Relaxed structures: FrZnAs

Films of FrZnAs with (11-20) faces were cut to different thicknesses. Each has the bulk's composition, and bare surfaces. Indices refer to the conventional cell of the ordered crystal (P-6m2). The in-plane lattice was held at the bulk's, and all atoms relaxed.

FrZnAs (P-6m2), relaxed in HSE06:
{"group": "P-6m2", "cell": {"a": 4.294, "c": 6.041}, "sites": [["As", "1d", "1/3", "2/3", 0.5], ["Fr", "1e", "2/3", "1/3", 0], ["Zn", "1b", 0, 0, 0.5]]}

The (11-20) surface of FrZnAs (P-6m2), 4.2 Å film, relaxed in HSE06:
6
Lattice="6.0412 0 0 0 7.4371 0 0 0 15.118" pbc="T T F"
Fr 0 4.173 5.561
As 3.021 6.212 6.184
Zn 3.021 0.77 7.365
Zn 3.021 4.488 7.753
As 3.021 2.494 8.934
Fr 0 0.455 9.556

The (11-20) surface of FrZnAs (P-6m2), 4.2 Å film, relaxed in PBEsol:
6
Lattice="5.9094 0 0 0 7.3368 0 0 0 15.118" pbc="T T F"
Fr 0 3.948 5.777
As 2.955 6.202 6.192
Zn 2.955 0.856 7.341
Zn 2.955 4.524 7.776
As 2.955 2.533 8.926
Fr 0 0.279 9.34

The (11-20) surface of FrZnAs (P-6m2), 4.2 Å film, relaxed in r2SCAN:
6
Lattice="6.053 0 0 0 7.3813 0 0 0 15.118" pbc="T T F"
Fr 0 3.914 5.77
As 3.027 6.273 6.207
Zn 3.027 0.885 7.35
Zn 3.027 4.576 7.768
As 3.027 2.582 8.911
Fr 0 0.223 9.348

The (11-20) surface of FrZnAs (P-6m2), 6.4 Å film, relaxed in HSE06:
9
Lattice="6.0412 0 0 0 7.4371 0 0 0 17.2359" pbc="T T F"
Fr 0 3.956 5.898
As 3.021 6.105 6.319
Zn 3.021 0.853 7.095
As 3.021 2.688 8.618
Zn 3.021 5.302 8.618
Fr 0 7.367 8.618
Zn 3.021 0.853 10.141
As 3.021 6.105 10.917
Fr 0 3.956 11.338

The (11-20) surface of FrZnAs (P-6m2), 6.4 Å film, relaxed in PBEsol:
9
Lattice="5.9094 0 0 0 7.3368 0 0 0 17.2359" pbc="T T F"
Fr 0 3.838 6.027
As 2.955 6.023 6.333
Zn 2.955 0.852 7.125
As 2.955 2.698 8.618
Zn 2.955 5.266 8.618
Fr 0 7.293 8.618
Zn 2.955 0.852 10.111
As 2.955 6.023 10.903
Fr 0 3.838 11.209

The (11-20) surface of FrZnAs (P-6m2), 6.4 Å film, relaxed in r2SCAN:
9
Lattice="6.053 0 0 0 7.3813 0 0 0 17.2359" pbc="T T F"
Fr 0 3.861 5.953
As 3.027 6.078 6.333
Zn 3.027 0.859 7.119
As 3.027 2.697 8.618
Zn 3.027 5.288 8.618
Fr 0 7.327 8.618
Zn 3.027 0.859 10.117
As 3.027 6.078 10.903
Fr 0 3.861 11.283

The (11-20) surface of FrZnAs (P-6m2), 8.5 Å film, relaxed in HSE06:
12
Lattice="6.0412 0 0 0 7.4371 0 0 0 19.3539" pbc="T T F"
Fr 0 3.982 5.769
As 3.021 6.093 6.296
Zn 3.021 0.806 7.14
Zn 3.021 5.103 8.504
Fr 0 0.013 8.699
As 3.021 2.596 8.655
Fr 0 3.731 10.655
As 3.021 6.314 10.699
Zn 3.021 1.385 10.85
Zn 3.021 4.525 12.214
As 3.021 2.374 13.057
Fr 0 0.263 13.585

The (11-20) surface of FrZnAs (P-6m2), 8.5 Å film, relaxed in PBEsol:
12
Lattice="5.9094 0 0 0 7.3368 0 0 0 19.3539" pbc="T T F"
Fr 0 3.831 5.943
As 2.955 6.004 6.336
Zn 2.955 0.808 7.157
Zn 2.955 5.073 8.539
Fr 0 0.029 8.707
As 2.955 2.597 8.651
Fr 0 3.698 10.647
As 2.955 6.266 10.703
Zn 2.955 1.405 10.815
Zn 2.955 4.477 12.197
As 2.955 2.335 13.018
Fr 0 0.162 13.411

The (11-20) surface of FrZnAs (P-6m2), 8.5 Å film, relaxed in r2SCAN:
12
Lattice="6.053 0 0 0 7.3813 0 0 0 19.3539" pbc="T T F"
Fr 0 3.855 5.864
As 3.027 6.064 6.326
Zn 3.027 0.818 7.158
Zn 3.027 5.091 8.522
Fr 0 0.023 8.689
As 3.027 2.603 8.653
Fr 0 3.713 10.665
As 3.027 6.294 10.7
Zn 3.027 1.4 10.832
Zn 3.027 4.509 12.196
As 3.027 2.373 13.028
Fr 0 0.164 13.49

The (11-20) surface of FrZnAs (P-6m2), 10.6 Å film, relaxed in HSE06:
15
Lattice="6.0412 0 0 0 7.4371 0 0 0 21.4719" pbc="T T F"
Fr 0 3.96 5.773
As 3.021 6.085 6.298
Zn 3.021 0.808 7.123
Zn 3.021 5.114 8.52
As 3.021 2.6 8.64
Fr 0 7.418 8.595
Zn 3.021 1.257 10.736
Fr 0 3.763 10.736
As 3.021 6.227 10.736
As 3.021 2.6 12.832
Fr 0 7.418 12.877
Zn 3.021 5.114 12.952
Zn 3.021 0.808 14.349
As 3.021 6.085 15.174
Fr 0 3.96 15.698

The (11-20) surface of FrZnAs (P-6m2), 10.6 Å film, relaxed in PBEsol:
15
Lattice="5.9094 0 0 0 7.3368 0 0 0 21.4719" pbc="T T F"
Fr 0 3.812 5.955
As 2.955 5.996 6.338
Zn 2.955 0.802 7.163
Zn 2.955 5.072 8.546
Fr 0 7.333 8.638
As 2.955 2.591 8.666
Zn 2.955 1.257 10.736
Fr 0 3.737 10.736
As 2.955 6.157 10.736
As 2.955 2.591 12.806
Fr 0 7.333 12.834
Zn 2.955 5.072 12.926
Zn 2.955 0.802 14.309
As 2.955 5.996 15.134
Fr 0 3.812 15.517

The (11-20) surface of FrZnAs (P-6m2), 10.6 Å film, relaxed in r2SCAN:
15
Lattice="6.053 0 0 0 7.3813 0 0 0 21.4719" pbc="T T F"
Fr 0 3.838 5.867
As 3.027 6.051 6.329
Zn 3.027 0.81 7.155
Zn 3.027 5.094 8.538
Fr 0 7.374 8.605
As 3.027 2.599 8.654
Zn 3.027 1.261 10.736
Fr 0 3.751 10.736
As 3.027 6.195 10.736
As 3.027 2.599 12.818
Zn 3.027 5.094 12.934
Fr 0 7.374 12.867
Zn 3.027 0.81 14.317
As 3.027 6.051 15.142
Fr 0 3.838 15.605
